Relaxed structures from a DFT study of randomly placed S atoms on Al sites in RuAl (Pm-3m); 11.8 per 100 lattice sites, or 24% of the Al sites

They can include metastable forms, forms that only their symmetry keeps from distorting, and reference structures, such as a clean host or a free molecule. Many lattices were held, and may come from another functional. Learned potentials proposed many of the starting structures, and made any amorphous part.

A periodic cell (81 Al, 106 Ru and 25 S atoms), relaxed in PBEsol with the lattice free:
212
Lattice="-0.1061 -11.8715 5.9584 3.0232 -5.888 -11.8743 14.8466 3.0378 2.8543" pbc="T T T"
Al 4.484 -7.416 -10.544
Al 10.438 -4.394 -10.384
Ru 11.83 -5.965 -9.073
Ru 8.969 -5.904 -9.001
Ru 3.066 -8.804 -8.913
Ru 5.934 -8.791 -8.864
Ru 3.022 -5.865 -8.837
Ru 5.893 -5.924 -8.82
S 4.403 -7.41 -7.633
Al 7.475 -4.358 -7.558
Al 4.463 -10.432 -7.532
Al 7.502 -7.289 -7.496
Al 13.302 -7.325 -7.488
Al 10.432 -4.367 -7.505
Al 13.416 -4.379 -7.507
Al 4.532 -13.301 -7.433
Al 7.385 -10.335 -7.351
Al 4.617 -4.387 -7.391
Al 16.396 -4.305 -7.44
Al 10.431 -7.298 -7.338
Ru 11.835 -11.64 -6.094
Ru 17.698 -8.726 -6.077
Ru 2.829 -11.86 -6.025
Ru 2.981 -9.02 -6.022
Ru 14.876 -8.79 -6.047
Ru 5.792 -8.706 -6
Ru 3.181 -5.98 -6.029
Ru 15 -5.95 -5.966
Ru 8.9 -5.799 -5.976
Ru 11.936 -5.813 -6.035
Ru 3.013 -3.084 -5.982
Ru 8.926 -2.913 -5.955
Ru 11.889 -2.841 -5.991
Ru 5.902 -14.785 -5.899
Ru 2.816 -14.692 -5.921
Ru 5.827 -11.688 -5.851
Ru 11.955 -8.871 -5.94
Ru 8.761 -8.704 -5.876
Ru 14.934 -2.824 -5.949
Ru 8.97 -11.962 -5.782
Ru 6.028 -3.029 -5.698
Ru 6.122 -5.859 -5.642
S 16.403 -1.348 -4.808
S 16.46 -10.28 -4.669
S 7.694 -4.34 -4.671
S 10.638 -1.411 -4.665
Al 4.43 -13.337 -4.559
Al 10.269 -10.204 -4.575
Al 16.346 -4.349 -4.561
Al 13.39 -1.416 -4.558
Al 7.354 -16.263 -4.453
S 10.391 -13.407 -4.48
Al 13.458 -13.332 -4.534
S 13.225 -10.353 -4.519
S 4.604 -10.139 -4.506
S 7.449 -7.515 -4.451
Al 10.461 -7.311 -4.515
Al 13.293 -7.254 -4.529
S 4.515 -4.408 -4.473
Al 10.462 -4.447 -4.525
S 1.502 -4.295 -4.537
Al 13.389 -4.341 -4.509
Al 4.405 -16.262 -4.445
Al 7.29 -13.278 -4.447
Al 7.513 -10.415 -4.445
Al 4.387 -7.331 -4.396
S 16.216 -7.265 -4.34
Ru 11.846 -11.843 -3.269
Ru 14.773 -8.805 -3.186
Ru 2.698 -6.009 -3.158
Ru 8.621 -5.869 -3.154
Ru 2.946 -3.139 -3.151
Ru 14.851 -14.869 -3.091
Ru 11.834 -14.728 -3.06
Ru 8.912 -14.65 -3.09
Ru 3.002 -8.996 -3.122
Ru 5.956 -8.778 -3.115
Ru 8.724 -2.933 -3.08
Ru 11.727 -2.839 -3.098
Ru 2.797 -14.848 -2.968
Ru 2.924 -12.011 -3.008
Ru 5.776 -11.713 -2.973
Ru 14.785 -11.67 -3.041
Ru 11.814 -8.959 -3.032
Ru 8.859 -8.755 -2.994
Ru 11.856 -5.843 -3.036
Ru 14.928 -5.829 -3.038
Ru 14.993 -2.945 -2.927
Ru 5.773 -14.636 -2.814
Ru 9.039 -11.641 -2.819
Ru 5.627 -5.737 -2.847
Ru 5.659 -2.919 -2.706
Al 16.264 -13.334 -1.696
Al 13.28 -1.435 -1.683
Al 7.488 -13.259 -1.569
Al 13.311 -13.265 -1.579
S 4.456 -13.049 -1.596
Al 13.324 -7.351 -1.569
Al 16.264 -7.401 -1.564
Al 10.358 -7.225 -1.577
Al 13.215 -4.341 -1.565
Al 1.499 -1.535 -1.578
Al 10.368 -13.349 -1.55
Al 1.454 -10.388 -1.487
S 16.262 -10.394 -1.458
Al 7.309 -10.328 -1.481
Al 13.29 -10.343 -1.528
S 10.343 -10.08 -1.539
Al 4.333 -7.461 -1.518
Al 1.47 -4.447 -1.47
Al 10.312 -4.349 -1.541
Al 7.438 -1.493 -1.499
Al 10.343 -1.38 -1.478
S 4.48 -1.217 -1.48
Al 4.386 -10.255 -1.414
Al 1.426 -7.391 -1.366
Al 7.346 -7.331 -1.425
Al 7.441 -4.374 -1.442
S 16.056 -4.371 -1.402
S 4.609 -4.431 -1.193
Ru 14.952 -0.059 -0.293
Ru 11.797 -8.88 -0.151
Ru 14.857 -8.905 -0.196
Ru 3.133 -2.928 -0.232
Ru 8.817 0.222 -0.166
Ru 2.999 -11.941 -0.079
Ru 11.669 -11.759 -0.145
Ru 14.841 -11.806 -0.113
Ru 8.93 -8.923 -0.124
Ru 8.874 -5.891 -0.067
Ru 11.852 -5.86 -0.087
Ru 2.983 -5.83 -0.085
Ru 14.887 -5.818 -0.145
Ru 5.902 -12.01 -0.032
Ru 2.911 -8.877 0.002
Ru 5.899 -8.844 -0.017
Ru 5.834 -5.89 0.006
Ru 14.728 -2.896 -0.024
Ru 11.858 -2.815 -0.029
Ru 5.898 -0.143 -0.021
Ru 2.99 -0.04 -0.039
Ru 8.858 -11.916 0.114
Ru 5.949 -2.946 0.126
Ru 8.82 -2.784 0.076
Ru 12.117 0.09 0.097
S 13.335 -1.561 1.318
Al 7.367 -10.254 1.367
Al 13.289 -10.315 1.38
Al 10.382 -7.376 1.381
Al 13.317 -7.374 1.38
Al 7.404 -4.529 1.394
Al 13.317 -4.485 1.416
Al 1.532 -4.382 1.428
Al 10.37 -4.393 1.394
Al 10.4 -1.347 1.404
Al 10.333 1.488 1.421
S 13.412 1.777 1.366
Al 4.295 -13.366 1.472
Al 1.424 -13.284 1.465
S 7.398 -13.032 1.51
Al 1.442 -10.393 1.489
Al 4.396 -10.377 1.475
Al 16.221 -10.27 1.458
Al 10.319 -10.248 1.507
Al 1.422 -7.378 1.493
Al 4.41 -7.421 1.511
Al 7.383 -7.394 1.486
Al 4.428 -4.418 1.626
S 7.311 -1.579 1.603
Al 4.347 -1.483 1.557
Ru 14.678 0.144 2.604
Ru 11.71 -11.859 2.821
Ru 14.869 -11.948 2.794
Ru 14.842 3.002 2.804
Ru 5.844 -11.983 2.919
Ru 11.839 -8.842 2.901
Ru 14.806 -8.829 2.856
Ru 8.875 -5.891 2.92
Ru 11.818 -5.899 2.886
Ru 14.819 -5.877 2.874
Ru 11.901 -2.825 2.859
Ru 14.709 -2.714 2.906
Ru 2.95 -11.962 3.025
Ru 8.694 -11.762 2.977
Ru 5.952 -9.006 3.016
Ru 2.901 -8.916 2.963
Ru 8.845 -8.876 2.985
Ru 2.94 -5.924 2.96
Ru 8.819 -2.956 2.953
Ru 11.922 -0.017 3.034
Ru 5.948 -5.85 3.09
Ru 6.016 -2.954 3.058
Al 13.34 -10.368 4.237
S 7.575 -4.495 4.155
Al 13.311 -4.469 4.26
Al 10.456 -4.383 4.296
Al 10.451 -10.336 4.416
S 7.546 -10.13 4.385
Al 7.366 -7.372 4.368
Al 10.375 -7.359 4.412
Al 13.303 -7.35 4.377
S 13.134 -1.577 4.435
Al 1.391 -10.378 4.46
Al 4.33 -10.312 4.472
Al 4.396 -7.419 4.467
Ru 5.956 -8.979 5.892
Ru 11.859 -8.911 5.9
Ru 14.725 -8.914 5.867
Ru 8.761 -8.751 5.937
Ru 14.722 -5.795 5.899
Ru 11.787 -5.755 5.97
Al 13.272 -7.319 7.334

A periodic cell (81 Al, 106 Ru and 25 S atoms), relaxed in PBEsol with the lattice free:
212
Lattice="-2.9922 6.0199 -11.9043 2.9924 -11.8298 -5.8472 -14.8277 -2.9277 0.0078" pbc="T T T"
S -4.39 -4.407 -16.526
Al -10.413 -7.176 -16.358
Al -13.345 -7.244 -16.279
Al -1.398 -4.356 -16.274
Al -4.388 -7.359 -16.172
Al -7.394 -7.243 -16.247
Al -7.527 -4.258 -16.152
Ru -9.008 -5.753 -14.792
Ru 0.041 -5.808 -14.796
Ru -5.672 -5.528 -14.785
Ru -3.27 -3.12 -14.785
Ru -14.806 -2.823 -14.827
Ru -11.946 -2.774 -14.843
Ru -8.909 -8.676 -14.733
Ru -11.78 -8.602 -14.719
Ru -2.814 -5.924 -14.702
Ru -14.798 -5.714 -14.698
Ru -11.872 -5.642 -14.662
Ru -9.111 -2.797 -14.672
Ru -6.183 -2.67 -14.716
S -1.499 -7.31 -13.385
Al -7.325 -7.233 -13.364
S -13.468 -4.334 -13.372
Al -4.407 -1.312 -13.354
S -10.555 -1.19 -13.439
Al -7.423 1.587 -13.404
Al -13.213 -10.205 -13.289
S -10.283 -7.553 -13.256
Al -4.508 -7.356 -13.341
Al -7.447 -4.441 -13.33
S -10.318 -4.345 -13.287
Al -1.408 -4.273 -13.309
Al -16.314 -1.371 -13.319
Al -1.62 -1.397 -13.345
Al -13.415 -1.298 -13.349
Al -13.391 -7.318 -13.239
Al -4.491 1.484 -13.246
S -4.445 -4.365 -13.065
S -7.352 -1.528 -13.09
Ru -9.093 -5.873 -11.951
Ru -11.726 -2.862 -12.006
Ru -8.918 -0.044 -12.033
Ru -5.921 3.113 -11.976
Ru -2.863 -8.65 -11.917
Ru -0.115 -5.994 -11.92
Ru -5.917 -5.797 -11.876
Ru -3.034 -5.763 -11.919
Ru -14.696 -2.908 -11.904
Ru -8.837 -2.921 -11.885
Ru -5.9 -2.921 -11.934
Ru -3.026 -2.921 -11.879
Ru -11.84 0.033 -11.889
Ru -6.051 -0.007 -11.909
Ru -14.859 3.121 -11.9
Ru -11.878 3.083 -11.862
Ru -8.828 3.127 -11.948
Ru -2.987 3.077 -11.908
Ru -5.874 -8.775 -11.762
Ru -11.789 -8.709 -11.822
Ru -8.89 -8.742 -11.815
Ru -14.785 -5.741 -11.751
Ru -14.769 0.045 -11.792
Ru -2.98 0.092 -11.836
Ru -0.049 -8.917 -11.706
Ru -11.973 -5.691 -11.725
S -4.43 -10.041 -10.58
Al -10.314 -1.432 -10.452
Al -10.313 -10.321 -10.419
Al -7.417 -4.384 -10.358
Al -1.48 -4.374 -10.35
Al -1.548 -1.389 -10.446
Al -7.442 1.55 -10.419
Al -16.322 1.633 -10.397
Al -10.375 1.557 -10.414
Al -4.463 1.58 -10.391
Al -1.58 1.569 -10.371
Al -13.369 1.712 -10.382
Al -4.44 4.533 -10.432
Al -13.309 -10.282 -10.319
Al -7.458 -10.208 -10.303
Al -13.367 -7.394 -10.319
Al -7.412 -7.331 -10.318
Al -1.484 -7.285 -10.255
Al -4.419 -7.224 -10.345
S -13.377 -4.416 -10.314
Al -10.338 -4.347 -10.285
Al -7.439 -1.403 -10.251
Al -4.455 -1.41 -10.348
S -13.444 -1.246 -10.321
Al -10.434 -7.304 -10.226
Al -4.442 -4.374 -10.212
Ru -2.876 -9.051 -9.061
Ru -14.751 -2.792 -9.06
Ru -8.766 -11.927 -8.959
Ru -11.914 0.009 -8.985
Ru -14.813 0.097 -8.963
Ru -8.93 3.055 -8.963
Ru -5.713 -8.998 -8.853
Ru 0.016 -8.867 -8.861
Ru -8.905 -5.871 -8.879
Ru -5.954 -5.899 -8.861
Ru 0.021 -5.876 -8.869
Ru -5.943 -2.887 -8.859
Ru -11.848 -2.8 -8.906
Ru -5.942 0.089 -8.901
Ru -5.897 3.049 -8.924
Ru -5.891 -11.882 -8.81
Ru -11.819 -8.847 -8.781
Ru -2.953 -5.885 -8.841
Ru -12.027 -5.719 -8.816
Ru -2.895 -2.852 -8.823
Ru -8.936 -2.831 -8.822
Ru -9.013 0.037 -8.787
Ru -2.885 0.02 -8.823
Ru -3.029 3.151 -8.792
Ru -11.696 -11.697 -8.749
Ru -8.972 -8.944 -8.739
Ru -14.836 -5.618 -8.735
S -10.448 -1.448 -7.658
Al -10.337 -4.409 -7.473
Al -7.443 -4.353 -7.463
Al -4.446 1.483 -7.491
Al -7.404 1.593 -7.537
Al -10.337 -13.358 -7.367
Al -7.392 -10.328 -7.399
Al -1.386 -10.269 -7.369
Al 1.514 -10.272 -7.372
Al -7.415 -7.358 -7.395
Al -1.492 -7.395 -7.358
Al -4.431 -7.285 -7.393
Al -10.37 -7.22 -7.404
Al -1.435 -4.459 -7.449
Al -4.454 -4.373 -7.378
Al -13.441 -1.39 -7.393
Al -4.56 -1.417 -7.367
S -1.696 -1.394 -7.434
Al -13.314 1.476 -7.443
Al -1.488 1.626 -7.444
Al -10.394 1.662 -7.428
S -4.495 -10.353 -7.302
S -10.487 -10.249 -7.335
Al -13.354 -7.449 -7.344
Al 1.391 -7.374 -7.323
Al -7.349 -1.342 -7.346
S -13.321 -4.627 -7.134
Ru -14.899 -3.049 -6.14
Ru -8.972 -11.683 -6.031
Ru -5.882 -8.859 -5.968
Ru -11.992 -3.065 -6.041
Ru -2.825 -2.89 -5.967
Ru -9.18 -2.646 -5.953
Ru -11.639 -0.148 -6.043
Ru -11.849 -11.767 -5.866
Ru -5.8 -11.729 -5.917
Ru -3.036 -8.993 -5.933
Ru -11.743 -8.85 -5.882
Ru -8.959 -8.724 -5.853
Ru -11.819 -5.88 -5.881
Ru -6 -5.807 -5.882
Ru -2.918 -5.831 -5.852
Ru -2.974 0.029 -5.937
Ru -14.821 0.078 -5.948
Ru -2.845 -11.823 -5.756
Ru -0.01 -11.824 -5.828
Ru -0.058 -8.916 -5.764
Ru -0.057 -5.873 -5.819
Ru -8.873 -5.635 -5.781
Ru -6.055 -2.941 -5.841
Ru 0.065 -2.948 -5.806
Ru -8.768 0.197 -5.801
Ru -5.855 0.294 -5.689
S -10.454 -4.359 -4.552
Al -7.433 -10.299 -4.491
Al -7.371 -7.419 -4.508
Al -4.502 -7.325 -4.477
Al -4.428 -1.539 -4.47
Al -13.38 -1.431 -4.538
Al -1.359 1.503 -4.465
Al -10.347 -10.412 -4.374
Al -13.327 -7.414 -4.402
Al -1.556 -7.448 -4.375
Al 1.459 -7.414 -4.366
S -1.607 -4.595 -4.367
S -7.211 -4.433 -4.365
Al -4.431 -4.393 -4.439
Al -7.316 -1.378 -4.406
Al -1.512 -1.38 -4.435
S -10.222 -1.194 -4.393
S -4.155 1.485 -4.435
S -10.386 -7.594 -4.318
S -13.441 -4.465 -4.157
Ru -8.9 -3.056 -3.172
Ru -11.793 -3.009 -3.137
Ru -11.821 -5.869 -3.028
Ru -6.058 -5.852 -2.984
Ru -2.976 -5.87 -2.961
Ru -0.066 -5.829 -2.969
Ru -2.812 -3.008 -3.029
Ru -14.747 -2.945 -3.05
Ru -5.923 -2.944 -2.952
Ru -3.021 0.043 -3.005
Ru -8.892 -5.935 -2.937
Ru 0.035 -2.854 -2.876
Ru -5.931 -0.03 -2.735
Al -7.504 -1.573 -1.472
Al -13.205 -4.426 -1.395
Al -10.358 -4.41 -1.407
Al -7.43 -4.349 -1.385
S -1.386 -1.636 -1.353
Al -10.362 -1.484 -1.437
S -4.592 -1.411 -1.391
Ru -0.087 -0.069 -0.144

A periodic cell (81 Al, 106 Ru and 25 S atoms), relaxed in PBEsol with the lattice free:
212
Lattice="-0.1367 -5.9552 11.872 -8.7427 8.7261 5.9358 -12.0426 -9.1353 -2.9335" pbc="T T T"
S -13.543 -7.846 -1.389
Al -10.552 -7.684 -1.405
Ru -12.261 -6.235 -0.222
Ru -15.077 -6.361 -0.067
Ru -12.154 -9.134 -0.009
Ru -9.26 -5.969 -0.01
Ru -9.017 -3.149 0.007
Ru -5.964 -3.062 0.031
Ru -11.826 -3.417 0.072
Ru -0.164 0.049 0.065
Al -10.67 -7.628 1.42
Al -16.312 -4.777 1.427
Al -7.453 -4.617 1.379
Al -13.569 -7.702 1.504
Al -4.65 -4.611 1.536
S -10.24 -4.44 1.542
Al -13.35 -1.789 1.514
Al -7.436 -1.7 1.505
Al -4.449 -1.656 1.458
Al -10.452 -1.592 1.514
Al -1.47 -1.631 1.469
Al -13.462 -4.826 1.601
S -4.578 1.411 1.672
Ru -3 -0.039 2.841
Ru -9.248 -6.063 2.91
Ru -8.913 -3.216 2.943
Ru -2.926 -3.155 2.877
Ru -17.922 -0.226 2.882
Ru -5.942 0 2.923
Ru -12.134 -9.185 3.028
Ru -9.195 -8.968 3.046
Ru -6.214 -5.99 3.048
Ru -17.796 -3.362 3.014
Ru -11.797 -3.391 2.992
Ru -14.931 -3.302 3.005
Ru -6.021 -3.106 3.039
Ru -14.829 -0.273 3.019
Ru -8.873 -0.163 2.966
Ru -8.796 2.723 2.966
Ru -5.927 2.913 3.017
Ru -12.1 -6.376 3.144
Ru -15.009 -6.231 3.057
Ru -11.958 -0.167 3.092
S -10.24 4.23 4.202
S -13.622 -7.804 4.348
S -16.282 -4.603 4.437
Al -16.355 -1.658 4.441
Al -10.393 -1.674 4.374
Al -4.494 -1.577 4.428
Al -13.542 -10.791 4.476
Al -10.57 -10.637 4.456
S -10.446 -7.667 4.523
Al -7.542 -7.623 4.484
Al -13.44 -4.698 4.483
Al -4.455 -4.553 4.46
S -7.312 -4.423 4.478
Al -19.332 -1.855 4.468
Al -13.388 -1.865 4.461
Al -7.419 -1.527 4.48
Al -1.533 -1.547 4.459
Al -16.423 1.17 4.494
Al -10.336 1.214 4.478
Al -4.439 1.409 4.502
S -7.078 4.511 4.485
S -13.504 1.025 4.555
Al -7.447 1.304 4.588
Al -13.29 4.223 4.572
S -10.516 -4.668 4.688
Ru -12.093 -8.987 5.846
Ru -8.931 -3.288 5.794
Ru -11.967 -12.281 5.888
Ru -15.022 -9.121 5.896
Ru -9.134 -9.015 5.937
Ru -14.954 -6.252 5.915
Ru -9.109 -6.161 5.852
Ru -11.945 -6.134 5.94
Ru -6.187 -5.983 5.92
Ru -17.782 -3.386 5.891
Ru -14.953 -3.293 5.906
Ru -11.804 -3.212 5.944
Ru -6.043 -3.1 5.931
Ru -3.045 -3.018 5.941
Ru -14.82 -0.261 5.926
Ru -14.774 2.58 5.913
Ru -9.042 2.93 5.872
Ru -5.97 2.929 5.911
Ru -11.553 5.471 5.928
Ru -8.662 5.748 5.858
Ru -17.842 -0.339 5.966
Ru -11.88 -0.321 5.992
Ru -8.967 -0.299 6.016
Ru -5.879 -0.033 6.024
Ru -2.985 -0.022 5.988
Ru -11.907 2.621 5.987
Al -13.491 -10.677 7.324
Al -10.614 -10.48 7.322
Al -13.46 -4.713 7.347
Al -4.573 -4.555 7.338
Al -10.347 1.229 7.346
Al -7.547 -7.569 7.43
Al -4.587 -7.45 7.44
Al -1.731 -4.551 7.416
S -19.082 -4.521 7.38
Al -19.322 -1.757 7.446
Al -13.514 -1.774 7.442
S -10.68 -1.784 7.44
Al -7.39 -1.595 7.376
Al -16.384 1.192 7.436
Al -7.533 1.37 7.405
S -10.619 3.921 7.441
Al -7.416 4.297 7.418
Al -16.477 -7.717 7.526
Al -13.503 -7.667 7.519
Al -10.574 -7.592 7.525
Al -16.308 -4.774 7.501
Al -10.48 -4.753 7.519
Al -7.542 -4.582 7.532
Al -16.364 -1.797 7.467
Al -4.482 -1.644 7.457
S -4.647 1.351 7.501
Al -13.369 1.184 7.57
Ru -11.931 -12.195 8.768
Ru -9.06 -2.967 8.756
Ru -8.992 2.883 8.788
Ru -6.003 -9.089 8.866
Ru -18.131 -6.132 8.908
Ru -9.039 -6.13 8.921
Ru -17.839 -3.278 8.865
Ru -11.905 -3.154 8.852
Ru -14.891 -0.298 8.918
Ru -11.738 -0.283 8.895
Ru -5.93 -0.074 8.905
Ru -5.91 2.884 8.893
Ru -9.153 -11.986 8.977
Ru -14.921 -9.236 8.965
Ru -9.105 -9.089 8.971
Ru -14.987 -6.232 8.975
Ru -12.114 -6.064 9.013
Ru -6.006 -5.963 9.016
Ru -3.169 -5.977 9.005
Ru -20.686 -3.587 8.96
Ru -14.802 -3.356 9.026
Ru -3.121 -3.097 9
Ru -11.748 2.606 8.995
Ru -8.66 5.72 9.03
Ru -12.025 -9.281 9.057
Ru -6.101 -2.961 9.108
Ru -8.917 -0.085 9.071
S -4.581 -4.571 10.214
S -10.36 -10.446 10.289
Al -7.634 -4.637 10.331
Al -1.524 -4.484 10.316
Al -13.349 -1.688 10.328
S -7.35 -1.349 10.306
Al -7.37 1.46 10.337
S -13.56 -10.548 10.357
Al -7.503 -10.512 10.41
Al -16.505 -7.724 10.42
Al -7.537 -7.562 10.392
Al -10.58 -7.531 10.412
S -19.777 -5.227 10.366
S -13.698 -4.935 10.415
Al -16.519 -4.755 10.419
Al -10.467 -4.605 10.43
Al -16.332 -1.774 10.417
Al -4.333 -1.502 10.448
Al -13.49 1.197 10.432
Al -13.485 -7.719 10.461
Al -4.596 -7.596 10.458
Al -10.471 -1.847 10.51
S -10.519 1.147 10.476
Al -10.318 4.287 10.48
Ru -14.9 -9.329 11.84
Ru -18.129 -6.147 11.844
Ru -8.852 -0.301 11.807
Ru -11.799 -0.181 11.825
Ru -5.966 -0.161 11.809
Ru -11.832 2.643 11.844
Ru -8.996 2.616 11.802
Ru -14.991 -6.244 11.874
Ru -12.08 -6.108 11.867
Ru -9.049 -6.118 11.927
Ru -3.296 -5.741 11.892
Ru -17.842 -3.285 11.95
Ru -14.792 -3.299 11.896
Ru -8.838 -3.241 11.932
Ru -5.719 -3.201 11.893
Ru -6.163 -5.972 11.978
Ru -12.012 -3.1 12.018
Ru -2.722 -2.977 12.026
Ru -14.756 -0.392 11.976
Al -10.35 -1.707 13.296
Al -7.402 -1.671 13.314
Al -4.524 -1.512 13.349
Al -7.441 1.204 13.328
Al -16.51 -7.728 13.362
Al -16.321 -4.751 13.389
Al -13.473 -4.819 13.393
S -7.799 -4.835 13.364
Al -10.595 -4.652 13.389
S -19.086 -4.537 13.401
S -13.567 -1.915 13.405
Al -16.407 -1.817 13.39
Al -10.387 1.196 13.459
Ru -8.931 2.701 14.785
Ru -14.75 -3.32 14.911
Ru -11.885 -3.09 14.932
Ru -11.806 -0.279 14.918
Ru -8.875 -0.338 14.935
Ru -5.977 -0.115 14.873
Al -7.458 1.405 16.33
Al -10.424 1.299 16.39
